Relaxed structures from a DFT study of Mn at the Σ7 (0001) twist grain boundary in hcp Ru

They can include metastable forms and reference structures, such as a clean host or a free molecule. Learned potentials proposed many of the starting structures, and made any amorphous part.

A periodic cell (MnRu251, net moment 1.5 μB), relaxed in r2SCAN with the first 42 atoms held:
252
Lattice="12.3917 0 0 -6.1959 10.7316 0 0 0 25.8435" pbc="T T T"
Ru 8.261 0 1.094
Ru 2.065 3.577 1.094
Ru -4.131 7.154 1.094
Ru 5.596 0.525 1.155
Ru 2.943 1.006 1.155
Ru 0.365 1.547 1.186
Ru 10.049 2.046 1.155
Ru 7.354 2.487 1.186
Ru 4.674 3.119 1.186
Ru -0.6 4.102 1.155
Ru 9.139 4.584 1.155
Ru 6.561 5.124 1.186
Ru 3.853 5.623 1.155
Ru 1.158 6.065 1.186
Ru -1.523 6.697 1.186
Ru 5.596 7.679 1.155
Ru 2.943 8.161 1.155
Ru 0.365 8.702 1.186
Ru -2.343 9.2 1.155
Ru -5.039 9.642 1.186
Ru 4.674 10.274 1.186
Ru 4.131 0 24.749
Ru 6.796 0.525 24.688
Ru 9.449 1.006 24.688
Ru -0.365 1.547 24.658
Ru 2.343 2.046 24.688
Ru 5.038 2.487 24.658
Ru 7.718 3.119 24.658
Ru -2.065 3.577 24.749
Ru 0.6 4.102 24.688
Ru 3.253 4.584 24.688
Ru 5.831 5.124 24.658
Ru 8.539 5.623 24.688
Ru -1.158 6.065 24.658
Ru 1.522 6.697 24.658
Ru 4.131 7.154 24.749
Ru 6.796 7.679 24.688
Ru -2.943 8.161 24.688
Ru -0.365 8.702 24.658
Ru 2.343 9.2 24.688
Ru 5.038 9.642 24.658
Ru -4.674 10.274 24.658
Ru 4.13 0.001 3.299
Ru 1.485 0.495 3.255
Ru 11.221 1.04 3.254
Ru 8.564 1.528 3.261
Ru 5.88 2.044 3.254
Ru 3.235 2.552 3.256
Ru 0.591 3.076 3.255
Ru 10.324 3.579 3.3
Ru 7.682 4.072 3.256
Ru 5.024 4.617 3.254
Ru 2.368 5.105 3.256
Ru -0.315 5.621 3.259
Ru -2.96 6.128 3.257
Ru 6.787 6.653 3.259
Ru 4.13 7.155 3.299
Ru 1.486 7.649 3.255
Ru -1.171 8.195 3.254
Ru -3.829 8.683 3.256
Ru 5.881 9.198 3.255
Ru 3.236 9.707 3.256
Ru 0.591 10.231 3.256
Ru 8.262 0.001 5.366
Ru 5.606 0.509 5.38
Ru 2.953 1.023 5.381
Ru 0.302 1.534 5.394
Ru 10.03 2.045 5.38
Ru 7.372 2.547 5.389
Ru 4.717 3.072 5.392
Ru 2.066 3.578 5.364
Ru -0.589 4.087 5.379
Ru 9.149 4.6 5.394
Ru 6.496 5.111 5.39
Ru 3.835 5.624 5.38
Ru 1.177 6.127 5.394
Ru -1.477 6.652 5.389
Ru -4.132 7.156 5.363
Ru 5.606 7.663 5.382
Ru 2.953 8.177 5.381
Ru 0.302 8.688 5.392
Ru -2.361 9.201 5.381
Ru -5.019 9.704 5.392
Ru 4.717 10.227 5.392
Ru 1.478 0.506 7.531
Ru 11.215 1.03 7.53
Ru 8.556 1.533 7.544
Ru 5.893 2.046 7.53
Ru 3.242 2.557 7.542
Ru 0.59 3.07 7.541
Ru 10.32 3.583 7.546
Ru 7.678 4.084 7.517
Ru 5.019 4.606 7.531
Ru 2.363 5.11 7.541
Ru -0.304 5.622 7.533
Ru -2.953 6.129 7.529
Ru 6.787 6.645 7.544
Ru 1.479 7.661 7.53
Ru -1.178 8.184 7.53
Ru -3.833 8.688 7.541
Ru 5.893 9.2 7.53
Ru 3.242 9.71 7.541
Ru 0.59 10.223 7.542
Ru 4.132 0.002 7.558
Ru 4.13 7.156 7.558
Ru 8.261 -0.001 9.623
Ru 2.061 3.579 9.623
Ru -4.131 7.154 9.623
Ru 5.608 0.509 9.667
Ru 2.961 1.028 9.665
Ru 0.315 1.535 9.667
Ru 10.02 2.054 9.665
Ru 7.368 2.538 9.671
Ru 4.712 3.084 9.669
Ru -0.595 4.084 9.665
Mn 9.159 4.614 9.675
Ru 6.522 5.112 9.668
Ru 3.836 5.628 9.666
Ru 1.174 6.116 9.665
Ru -1.483 6.66 9.667
Ru 5.604 7.658 9.664
Ru 2.961 8.181 9.666
Ru 0.312 8.685 9.668
Ru -2.366 9.207 9.666
Ru -5.022 9.69 9.666
Ru 4.708 10.245 9.668
Ru 1.523 0.46 11.736
Ru 11.235 1.093 11.734
Ru 5.831 2.033 11.742
Ru 7.745 4.041 11.738
Ru 5.044 4.67 11.736
Ru -0.363 5.612 11.732
Ru 1.524 7.613 11.737
Ru -1.155 8.248 11.737
Ru 5.832 9.188 11.736
Ru 4.132 0.003 11.828
Ru 8.542 1.534 11.764
Ru 3.254 2.574 11.767
Ru 0.599 3.055 11.764
Ru 2.346 5.112 11.765
Ru -2.946 6.152 11.771
Ru 6.797 6.631 11.76
Ru 4.131 7.156 11.829
Ru -3.853 8.689 11.766
Ru 3.254 9.726 11.768
Ru 0.601 10.208 11.767
Ru -2.054 3.576 11.853
Ru 2.067 3.575 14.017
Ru -4.129 7.153 14.015
Ru 2.067 10.728 14.017
Ru 10.869 0.452 14.108
Ru 1.158 1.084 14.108
Ru 3.852 1.529 14.077
Ru 6.562 2.026 14.109
Ru 9.134 2.565 14.08
Ru -0.605 3.046 14.071
Ru 4.673 4.03 14.108
Ru 7.349 4.661 14.108
Ru -2.343 5.104 14.073
Ru 0.365 5.604 14.106
Ru 2.944 6.145 14.078
Ru 5.594 6.624 14.076
Ru -1.522 7.605 14.105
Ru 1.156 8.24 14.108
Ru 3.853 8.684 14.079
Ru 6.561 9.181 14.106
Ru -3.252 9.722 14.078
Ru -0.601 10.203 14.077
Ru 6.787 0.498 16.179
Ru 9.433 1.023 16.178
Ru -0.314 1.531 16.177
Ru 2.368 2.048 16.178
Ru 5.025 2.536 16.176
Ru 7.681 3.08 16.178
Ru 10.326 3.575 16.222
Ru 0.59 4.075 16.177
Ru 3.236 4.601 16.177
Ru 5.88 5.109 16.178
Ru 8.564 5.624 16.175
Ru -1.171 6.111 16.175
Ru 1.486 6.657 16.176
Ru 4.132 7.152 16.22
Ru 6.787 7.652 16.177
Ru -2.959 8.177 16.176
Ru -0.315 8.685 16.177
Ru 2.369 9.202 16.178
Ru 5.026 9.69 16.177
Ru -4.71 10.234 16.177
Ru -2.065 10.729 16.219
Ru 10.913 0.503 18.315
Ru 1.177 1.025 18.314
Ru 3.833 1.529 18.302
Ru 6.497 2.041 18.314
Ru 9.148 2.552 18.303
Ru -0.591 3.065 18.302
Ru 2.065 3.575 18.285
Ru 4.716 4.08 18.314
Ru 7.372 4.603 18.314
Ru -2.362 5.106 18.303
Ru 0.301 5.618 18.315
Ru 2.953 6.129 18.302
Ru 5.604 6.643 18.304
Ru 8.261 7.152 18.285
Ru -1.479 7.657 18.313
Ru 1.176 8.18 18.314
Ru 3.834 8.683 18.303
Ru 6.497 9.196 18.314
Ru -3.243 9.706 18.302
Ru -0.592 10.22 18.303
Ru 2.065 10.729 18.286
Ru 6.787 0.508 20.462
Ru 9.439 1.021 20.462
Ru -0.301 1.532 20.452
Ru 2.362 2.045 20.462
Ru 5.019 2.548 20.452
Ru 7.675 3.071 20.451
Ru -2.065 3.576 20.48
Ru 0.592 4.085 20.462
Ru 3.243 4.599 20.463
Ru 5.894 5.109 20.452
Ru 8.558 5.622 20.462
Ru -1.177 6.126 20.451
Ru 1.479 6.648 20.452
Ru 4.131 7.153 20.48
Ru 6.787 7.662 20.462
Ru -2.953 8.176 20.463
Ru -0.302 8.687 20.452
Ru 2.362 9.199 20.463
Ru 5.019 9.703 20.452
Ru -4.717 10.225 20.452
Ru -2.065 10.73 20.48
Ru 2.065 3.576 22.546
Ru 8.261 7.153 22.546
Ru 2.065 10.73 22.546
Ru 10.906 0.493 22.589
Ru 1.17 1.038 22.589
Ru 3.827 1.526 22.588
Ru 6.51 2.042 22.589
Ru 9.155 2.55 22.588
Ru -0.592 3.075 22.587
Ru 4.71 4.071 22.589
Ru 7.366 4.615 22.589
Ru -2.369 5.103 22.587
Ru 0.314 5.619 22.589
Ru 2.959 6.127 22.588
Ru 5.604 6.652 22.587
Ru -1.486 7.648 22.589
Ru 1.17 8.192 22.589
Ru 3.827 8.68 22.588
Ru 6.51 9.197 22.589
Ru -3.237 9.704 22.588
Ru -0.592 10.229 22.587

A periodic cell (MnRu251, net moment 1.3 μB), relaxed in r2SCAN with the first 42 atoms held:
252
Lattice="12.3917 0 0 -6.1959 10.7316 0 0 0 25.8435" pbc="T T T"
Ru 8.261 0 1.094
Ru 2.065 3.577 1.094
Ru -4.131 7.154 1.094
Ru 5.596 0.525 1.155
Ru 2.943 1.006 1.155
Ru 0.365 1.547 1.186
Ru 10.049 2.046 1.155
Ru 7.354 2.487 1.186
Ru 4.674 3.119 1.186
Ru -0.6 4.102 1.155
Ru 9.139 4.584 1.155
Ru 6.561 5.124 1.186
Ru 3.853 5.623 1.155
Ru 1.158 6.065 1.186
Ru -1.523 6.697 1.186
Ru 5.596 7.679 1.155
Ru 2.943 8.161 1.155
Ru 0.365 8.702 1.186
Ru -2.343 9.2 1.155
Ru -5.039 9.642 1.186
Ru 4.674 10.274 1.186
Ru 4.131 0 24.749
Ru 6.796 0.525 24.688
Ru 9.449 1.006 24.688
Ru -0.365 1.547 24.658
Ru 2.343 2.046 24.688
Ru 5.038 2.487 24.658
Ru 7.718 3.119 24.658
Ru -2.065 3.577 24.749
Ru 0.6 4.102 24.688
Ru 3.253 4.584 24.688
Ru 5.831 5.124 24.658
Ru 8.539 5.623 24.688
Ru -1.158 6.065 24.658
Ru 1.522 6.697 24.658
Ru 4.131 7.154 24.749
Ru 6.796 7.679 24.688
Ru -2.943 8.161 24.688
Ru -0.365 8.702 24.658
Ru 2.343 9.2 24.688
Ru 5.038 9.642 24.658
Ru -4.674 10.274 24.658
Ru 4.131 0.003 3.303
Ru 1.485 0.496 3.254
Ru 11.22 1.042 3.255
Ru 8.564 1.529 3.256
Ru 5.88 2.046 3.256
Ru 3.236 2.553 3.257
Ru 0.591 3.078 3.256
Ru -2.066 3.579 3.299
Ru 7.681 4.073 3.258
Ru 5.024 4.617 3.256
Ru 2.368 5.106 3.26
Ru -0.315 5.622 3.255
Ru -2.96 6.13 3.256
Ru 6.787 6.655 3.255
Ru 4.13 7.157 3.298
Ru 1.485 7.651 3.255
Ru -1.172 8.196 3.256
Ru -3.829 8.683 3.257
Ru 5.881 9.2 3.255
Ru 3.235 9.708 3.256
Ru 0.59 10.232 3.256
Ru 8.262 0.003 5.365
Ru 5.605 0.511 5.379
Ru 2.952 1.025 5.38
Ru 0.302 1.536 5.394
Ru 10.03 2.049 5.38
Ru 7.374 2.553 5.39
Ru 4.717 3.074 5.404
Ru 2.064 3.581 5.364
Ru -0.591 4.089 5.38
Ru 9.148 4.602 5.382
Ru 6.5 5.115 5.39
Ru 3.833 5.628 5.379
Ru 1.177 6.129 5.393
Ru -1.479 6.652 5.392
Ru -4.131 7.157 5.364
Ru 5.605 7.666 5.381
Ru 2.953 8.18 5.38
Ru 0.302 8.691 5.392
Ru -2.362 9.204 5.383
Ru -5.018 9.706 5.392
Ru 4.717 10.229 5.392
Ru 1.477 0.512 7.531
Ru 11.212 1.034 7.531
Ru 8.555 1.536 7.542
Ru 5.89 2.05 7.517
Ru 3.247 2.561 7.532
Ru 0.589 3.073 7.542
Ru 7.672 4.086 7.532
Ru 5.015 4.604 7.523
Ru 2.361 5.113 7.544
Ru -0.304 5.627 7.529
Ru -2.954 6.137 7.541
Ru 6.785 6.651 7.541
Ru 1.477 7.666 7.531
Ru -1.178 8.187 7.53
Ru -3.836 8.69 7.543
Ru 5.894 9.204 7.53
Ru 3.241 9.714 7.542
Ru 0.589 10.229 7.543
Ru 4.13 0.007 7.562
Ru -2.065 3.582 7.558
Ru 4.13 7.159 7.558
Ru 8.26 0.006 9.624
Ru 2.068 3.585 9.625
Ru 8.258 7.157 9.623
Ru 5.601 0.513 9.672
Ru 2.964 1.033 9.666
Ru 0.313 1.541 9.669
Ru 10.016 2.057 9.665
Ru 7.36 2.55 9.667
Mn 4.71 3.102 9.67
Ru -0.587 4.086 9.666
Ru 9.157 4.61 9.664
Ru 6.513 5.116 9.667
Ru 3.823 5.631 9.667
Ru 1.169 6.124 9.666
Ru -1.487 6.667 9.667
Ru 5.604 7.664 9.667
Ru 2.961 8.184 9.664
Ru 0.311 8.702 9.668
Ru -2.369 9.21 9.665
Ru -5.023 9.704 9.666
Ru 4.709 10.245 9.666
Ru 1.522 0.468 11.736
Ru 11.228 1.099 11.737
Ru 5.806 2.066 11.739
Ru 7.717 4.044 11.731
Ru 5.04 4.678 11.737
Ru -0.366 5.619 11.738
Ru 1.518 7.626 11.734
Ru -1.161 8.254 11.738
Ru 5.831 9.196 11.736
Ru 4.128 0.008 11.825
Ru 8.535 1.539 11.766
Ru 3.261 2.589 11.771
Ru 0.595 3.063 11.765
Ru -2.063 3.584 11.827
Ru 2.338 5.116 11.763
Ru -2.942 6.157 11.769
Ru 6.796 6.638 11.765
Ru 4.129 7.165 11.828
Ru -3.857 8.693 11.767
Ru 3.254 9.732 11.767
Ru 0.598 10.216 11.768
Ru 2.066 3.568 14.015
Ru 8.263 7.147 14.017
Ru 2.068 10.725 14.014
Ru 10.872 0.449 14.107
Ru 1.156 1.079 14.109
Ru 3.854 1.519 14.082
Ru 6.569 2.014 14.099
Ru 9.142 2.564 14.078
Ru -0.601 3.042 14.077
Ru 4.669 4.017 14.104
Ru 7.352 4.656 14.107
Ru -2.343 5.102 14.077
Ru 0.367 5.598 14.109
Ru 2.944 6.139 14.079
Ru 5.593 6.617 14.074
Ru -1.52 7.603 14.108
Ru 1.158 8.232 14.11
Ru 3.854 8.678 14.077
Ru 6.562 9.175 14.108
Ru -3.251 9.716 14.079
Ru -0.602 10.195 14.079
Ru 6.788 0.492 16.178
Ru 9.434 1.019 16.177
Ru -0.313 1.527 16.178
Ru 2.369 2.044 16.178
Ru 5.028 2.531 16.175
Ru 7.682 3.074 16.173
Ru 10.328 3.571 16.219
Ru 0.592 4.071 16.179
Ru 3.239 4.596 16.176
Ru 5.881 5.103 16.175
Ru 8.564 5.62 16.178
Ru -1.17 6.108 16.177
Ru 1.487 6.652 16.177
Ru 4.132 7.147 16.219
Ru 6.788 7.647 16.177
Ru -2.958 8.173 16.177
Ru -0.313 8.681 16.179
Ru 2.37 9.198 16.178
Ru 5.026 9.685 16.177
Ru -4.709 10.229 16.176
Ru -2.064 10.724 16.22
Ru 10.913 0.5 18.314
Ru 1.177 1.022 18.314
Ru 3.834 1.525 18.302
Ru 6.498 2.037 18.313
Ru 9.149 2.549 18.302
Ru -0.591 3.062 18.303
Ru 2.066 3.572 18.285
Ru 4.717 4.076 18.313
Ru 7.373 4.598 18.313
Ru -2.362 5.103 18.303
Ru 0.302 5.615 18.314
Ru 2.953 6.125 18.303
Ru 5.605 6.639 18.303
Ru 8.261 7.149 18.286
Ru -1.479 7.654 18.314
Ru 1.177 8.176 18.315
Ru 3.834 8.679 18.303
Ru 6.497 9.192 18.313
Ru -3.243 9.703 18.302
Ru -0.591 10.216 18.304
Ru 2.065 10.726 18.286
Ru 6.788 0.506 20.462
Ru 9.439 1.019 20.463
Ru -0.301 1.53 20.452
Ru 2.362 2.043 20.462
Ru 5.019 2.546 20.452
Ru 7.676 3.068 20.451
Ru 10.327 3.574 20.479
Ru 0.592 4.083 20.462
Ru 3.244 4.596 20.463
Ru 5.895 5.107 20.451
Ru 8.558 5.62 20.462
Ru -1.177 6.123 20.452
Ru 1.479 6.645 20.451
Ru 4.131 7.151 20.479
Ru 6.787 7.66 20.462
Ru -2.953 8.174 20.463
Ru -0.301 8.684 20.452
Ru 2.363 9.197 20.463
Ru 5.019 9.7 20.452
Ru -4.717 10.223 20.452
Ru -2.065 10.728 20.479
Ru 2.065 3.575 22.546
Ru 8.261 7.152 22.546
Ru 2.065 10.729 22.546
Ru 10.906 0.492 22.589
Ru 1.17 1.037 22.589
Ru 3.827 1.524 22.587
Ru 6.51 2.041 22.589
Ru 9.155 2.549 22.588
Ru -0.592 3.074 22.587
Ru 4.71 4.07 22.589
Ru 7.366 4.614 22.589
Ru -2.369 5.102 22.587
Ru 0.314 5.618 22.589
Ru 2.959 6.126 22.588
Ru 5.604 6.651 22.587
Ru -1.486 7.647 22.589
Ru 1.17 8.191 22.589
Ru 3.827 8.679 22.588
Ru 6.51 9.195 22.589
Ru -3.237 9.704 22.588
Ru -0.592 10.228 22.587

A periodic cell (MnRu251, net moment 2.4 μB), relaxed in r2SCAN with the first 42 atoms held:
252
Lattice="12.3917 0 0 -6.1959 10.7316 0 0 0 25.8435" pbc="T T T"
Ru 8.261 0 1.094
Ru 2.065 3.577 1.094
Ru -4.131 7.154 1.094
Ru 5.596 0.525 1.155
Ru 2.943 1.006 1.155
Ru 0.365 1.547 1.186
Ru 10.049 2.046 1.155
Ru 7.354 2.487 1.186
Ru 4.674 3.119 1.186
Ru -0.6 4.102 1.155
Ru 9.139 4.584 1.155
Ru 6.561 5.124 1.186
Ru 3.853 5.623 1.155
Ru 1.158 6.065 1.186
Ru -1.523 6.697 1.186
Ru 5.596 7.679 1.155
Ru 2.943 8.161 1.155
Ru 0.365 8.702 1.186
Ru -2.343 9.2 1.155
Ru -5.039 9.642 1.186
Ru 4.674 10.274 1.186
Ru 4.131 0 24.749
Ru 6.796 0.525 24.688
Ru 9.449 1.006 24.688
Ru -0.365 1.547 24.658
Ru 2.343 2.046 24.688
Ru 5.038 2.487 24.658
Ru 7.718 3.119 24.658
Ru -2.065 3.577 24.749
Ru 0.6 4.102 24.688
Ru 3.253 4.584 24.688
Ru 5.831 5.124 24.658
Ru 8.539 5.623 24.688
Ru -1.158 6.065 24.658
Ru 1.522 6.697 24.658
Ru 4.131 7.154 24.749
Ru 6.796 7.679 24.688
Ru -2.943 8.161 24.688
Ru -0.365 8.702 24.658
Ru 2.343 9.2 24.688
Ru 5.038 9.642 24.658
Ru -4.674 10.274 24.658
Ru 4.13 0.001 3.299
Ru 1.485 0.495 3.255
Ru 11.22 1.041 3.255
Ru 8.563 1.528 3.256
Ru 5.881 2.044 3.255
Ru 3.235 2.552 3.256
Ru 0.59 3.076 3.256
Ru -2.066 3.578 3.306
Ru 7.681 4.071 3.254
Ru 5.024 4.617 3.255
Ru 2.367 5.105 3.256
Ru -0.316 5.621 3.254
Ru -2.961 6.129 3.255
Ru 6.786 6.654 3.256
Ru 4.13 7.155 3.298
Ru 1.485 7.649 3.255
Ru -1.172 8.194 3.255
Ru -3.829 8.682 3.257
Ru 5.88 9.198 3.255
Ru 3.235 9.706 3.256
Ru 0.59 10.231 3.256
Ru 8.26 0 5.364
Ru 5.604 0.509 5.381
Ru 2.953 1.023 5.381
Ru 0.301 1.534 5.398
Ru 10.029 2.046 5.381
Ru 7.373 2.55 5.397
Ru 4.717 3.072 5.392
Ru 2.065 3.577 5.364
Ru -0.591 4.087 5.381
Ru 9.148 4.6 5.381
Ru 6.497 5.11 5.391
Ru 3.834 5.624 5.379
Ru 1.176 6.127 5.391
Ru -1.48 6.649 5.397
Ru -4.131 7.155 5.364
Ru 5.604 7.664 5.38
Ru 2.952 8.177 5.38
Ru 0.301 8.688 5.392
Ru -2.362 9.201 5.381
Ru -5.019 9.704 5.392
Ru 4.717 10.226 5.391
Ru 1.476 0.506 7.533
Ru 11.213 1.029 7.527
Ru 8.554 1.532 7.538
Ru 5.892 2.045 7.533
Ru 3.24 2.555 7.542
Ru 0.589 3.068 7.538
Ru 7.673 4.083 7.527
Ru 5.016 4.605 7.53
Ru 2.359 5.11 7.541
Ru -0.305 5.622 7.526
Ru -2.954 6.133 7.538
Ru 6.784 6.646 7.541
Ru 1.476 7.661 7.53
Ru -1.179 8.182 7.533
Ru -3.836 8.686 7.542
Ru 5.892 9.199 7.53
Ru 3.242 9.71 7.541
Ru 0.589 10.224 7.541
Ru 4.128 0.001 7.558
Ru 10.324 3.578 7.566
Ru 4.128 7.155 7.557
Ru 8.26 0.002 9.622
Ru 2.062 3.578 9.622
Ru 8.26 7.154 9.622
Ru 5.601 0.504 9.665
Ru 2.957 1.024 9.665
Ru 0.31 1.536 9.672
Ru 10.021 2.055 9.664
Ru 7.368 2.54 9.671
Ru 4.707 3.083 9.667
Ru -0.597 4.077 9.665
Ru 9.158 4.602 9.665
Ru 6.509 5.114 9.662
Ru 3.829 5.627 9.665
Ru 1.17 6.114 9.661
Ru -1.488 6.657 9.672
Ru 5.602 7.659 9.667
Ru 2.956 8.178 9.666
Ru 0.313 8.69 9.666
Ru -2.368 9.205 9.664
Ru -5.026 9.691 9.666
Ru 4.706 10.238 9.662
Ru 1.522 0.454 11.736
Ru 11.237 1.074 11.743
Ru 5.824 2.032 11.737
Ru 7.698 4.04 11.743
Ru 5.048 4.668 11.734
Ru -0.356 5.622 11.744
Ru 1.514 7.602 11.733
Ru -1.158 8.248 11.736
Ru 5.822 9.197 11.734
Ru 4.129 0.001 11.829
Ru 8.517 1.524 11.773
Ru 3.241 2.571 11.765
Ru 0.614 3.041 11.772
Mn 10.324 3.578 11.847
Ru 2.337 5.108 11.766
Ru -2.943 6.169 11.773
Ru 6.796 6.629 11.765
Ru 4.129 7.156 11.827
Ru -3.851 8.678 11.766
Ru 3.25 9.729 11.765
Ru 0.602 10.216 11.765
Ru 2.069 3.579 14.019
Ru 8.258 7.155 14.019
Ru 2.067 10.727 14.019
Ru 10.871 0.463 14.118
Ru 1.157 1.093 14.104
Ru 3.854 1.53 14.077
Ru 6.567 2.027 14.104
Ru 9.141 2.567 14.079
Ru -0.598 3.052 14.079
Ru 4.678 4.034 14.107
Ru 7.36 4.662 14.119
Ru -2.344 5.108 14.079
Ru 0.361 5.602 14.118
Ru 2.943 6.148 14.075
Ru 5.596 6.625 14.075
Ru -1.524 7.607 14.104
Ru 1.157 8.24 14.107
Ru 3.857 8.685 14.075
Ru 6.562 9.184 14.107
Ru -3.251 9.723 14.078
Ru -0.599 10.205 14.078
Ru 4.132 0 16.218
Ru 6.789 0.501 16.178
Ru 9.433 1.025 16.183
Ru -0.312 1.534 16.18
Ru 2.37 2.05 16.178
Ru 5.027 2.538 16.176
Ru 7.683 3.081 16.18
Ru -2.064 3.577 16.214
Ru 0.593 4.077 16.183
Ru 3.239 4.602 16.178
Ru 5.882 5.111 16.176
Ru 8.566 5.628 16.183
Ru -1.17 6.115 16.18
Ru 1.489 6.659 16.176
Ru 4.132 7.154 16.218
Ru 6.788 7.655 16.178
Ru -2.957 8.179 16.178
Ru -0.313 8.687 16.176
Ru 2.37 9.203 16.178
Ru 5.027 9.69 16.176
Ru -4.709 10.236 16.176
Ru 10.913 0.504 18.311
Ru 1.178 1.026 18.315
Ru 3.835 1.53 18.303
Ru 6.497 2.042 18.315
Ru 9.15 2.554 18.302
Ru -0.592 3.067 18.303
Ru 2.068 3.576 18.288
Ru 4.718 4.081 18.314
Ru 7.374 4.604 18.311
Ru -2.361 5.106 18.303
Ru 0.302 5.62 18.311
Ru 2.954 6.13 18.303
Ru 5.605 6.645 18.303
Ru -4.131 7.156 18.288
Ru -1.479 7.66 18.315
Ru 1.178 8.181 18.314
Ru 3.834 8.684 18.303
Ru 6.498 9.197 18.314
Ru -3.243 9.709 18.302
Ru -0.591 10.221 18.303
Ru 2.064 10.729 18.288
Ru 4.131 -0.001 20.479
Ru 6.787 0.509 20.462
Ru 9.44 1.022 20.464
Ru -0.301 1.533 20.453
Ru 2.363 2.045 20.463
Ru 5.02 2.549 20.453
Ru 7.676 3.072 20.453
Ru -2.065 3.577 20.478
Ru 0.592 4.086 20.463
Ru 3.244 4.6 20.464
Ru 5.895 5.11 20.451
Ru 8.558 5.622 20.463
Ru -1.176 6.126 20.453
Ru 1.479 6.648 20.451
Ru 4.131 7.154 20.48
Ru 6.787 7.663 20.463
Ru -2.952 8.177 20.463
Ru -0.301 8.687 20.453
Ru 2.363 9.2 20.463
Ru 5.019 9.704 20.451
Ru -4.716 10.226 20.453
Ru 8.261 -0.001 22.546
Ru 2.065 3.576 22.546
Ru -4.131 7.154 22.546
Ru 10.906 0.494 22.589
Ru 1.17 1.039 22.589
Ru 3.827 1.526 22.588
Ru 6.51 2.042 22.589
Ru 9.155 2.551 22.588
Ru -0.592 3.075 22.588
Ru 4.71 4.071 22.589
Ru 7.367 4.616 22.589
Ru -2.369 5.103 22.588
Ru 0.314 5.62 22.589
Ru 2.959 6.128 22.588
Ru 5.604 6.652 22.588
Ru -1.486 7.648 22.589
Ru 1.17 8.193 22.589
Ru 3.827 8.68 22.588
Ru 6.51 9.197 22.589
Ru -3.237 9.705 22.588
Ru -0.592 10.23 22.588
